Relaxed structures: Pm-3m LaPd3(111) on P63/mmc MoSe2(0001)

1 cell of LaPd3(111) on 3 of MoSe2(0001), with [1-10] along [1-100]; the film is strained by −3.1% and −3.1% in the plane and +3.1% along its normal. The learned potential PET-MAD placed the film on the substrate, for up to three pairs of terminations. DFT then relaxed up to 6 Å on each side of the interface, with the rest of the substrate held and the rest of the film rigid, and the same atoms of each slab alone.

The interface (5 La, 12 Mo, 15 Pd and 24 Se atoms), relaxed in r2SCAN+rVV10:
56
Lattice="0 5.733 0 -4.9649 -2.8665 0 0 0 50.4" pbc="T T F"
Se -4.96 0.955 7.315
Se -1.65 0.955 7.315
Se -3.305 3.822 7.315
Mo -4.962 -0.956 8.969
Mo -3.307 1.91 8.969
Mo -1.652 4.777 8.969
Se -4.963 0.954 10.618
Se -1.653 0.954 10.618
Se -3.308 3.821 10.618
Se -1.655 -0.956 13.903
Se -3.31 1.911 13.903
Se 0 1.911 13.903
Mo -3.31 -1.911 15.562
Mo -1.655 0.955 15.562
Mo 0 3.822 15.562
Se -1.655 -0.956 17.222
Se -3.31 1.911 17.222
Se 0 1.911 17.222
Se -3.31 -1.911 20.466
Se -1.655 0.955 20.466
Se 0 3.822 20.466
Mo -1.655 -0.956 22.125
Mo -3.31 1.911 22.125
Mo 0 1.911 22.125
Se -3.31 -1.911 23.785
Se -1.655 0.955 23.785
Se 0 3.822 23.785
Se -1.649 -0.94 27.018
Se -3.299 1.896 27.017
Se -0.018 1.901 27.017
Mo -3.31 3.819 28.649
Mo -1.657 0.955 28.705
Mo 0 3.816 28.664
Se -4.901 -0.926 30.353
Se -3.375 1.948 30.352
Se -1.657 4.702 30.35
La -1.66 0.951 32.828
Pd -4.136 -0.514 32.979
Pd -4.116 2.408 32.974
Pd -1.688 3.83 32.978
Pd -2.487 -0.475 35.388
Pd -0.011 0.947 35.384
Pd -2.477 2.381 35.383
La -0.003 3.82 35.439
Pd -3.315 0.947 37.878
Pd -0.833 2.38 37.878
La -3.315 3.814 37.878
Pd -0.833 5.247 37.878
La -1.658 0.948 40.322
Pd -4.157 -0.461 40.373
Pd -4.156 2.36 40.374
Pd -1.633 3.817 40.374
Pd -4.957 -1.915 42.72
Pd -2.493 -0.492 42.717
Pd -2.496 2.395 42.715
La -0.009 3.822 43.104

The strained slab of Pm-3m LaPd3(111) alone (5 La and 15 Pd atoms), relaxed in r2SCAN+rVV10:
20
Lattice="0 5.733 0 -4.9649 -2.8665 0 0 0 24" pbc="T T F"
La -1.658 0.952 6.773
Pd -4.13 -0.502 7.158
Pd -4.128 2.4 7.159
Pd -1.676 3.816 7.157
Pd -2.475 -0.47 9.511
Pd -0.024 0.949 9.511
Pd -2.472 2.363 9.511
La 0 3.817 9.546
Pd -3.312 0.946 12.001
Pd -0.829 2.379 12.001
La -3.312 3.812 12.001
Pd -0.829 5.245 12.001
La -1.655 0.947 14.445
Pd -4.153 -0.463 14.496
Pd -4.153 2.359 14.497
Pd -1.63 3.815 14.497
Pd -4.953 -1.916 16.843
Pd -2.49 -0.494 16.841
Pd -2.493 2.394 16.838
La -0.006 3.82 17.227
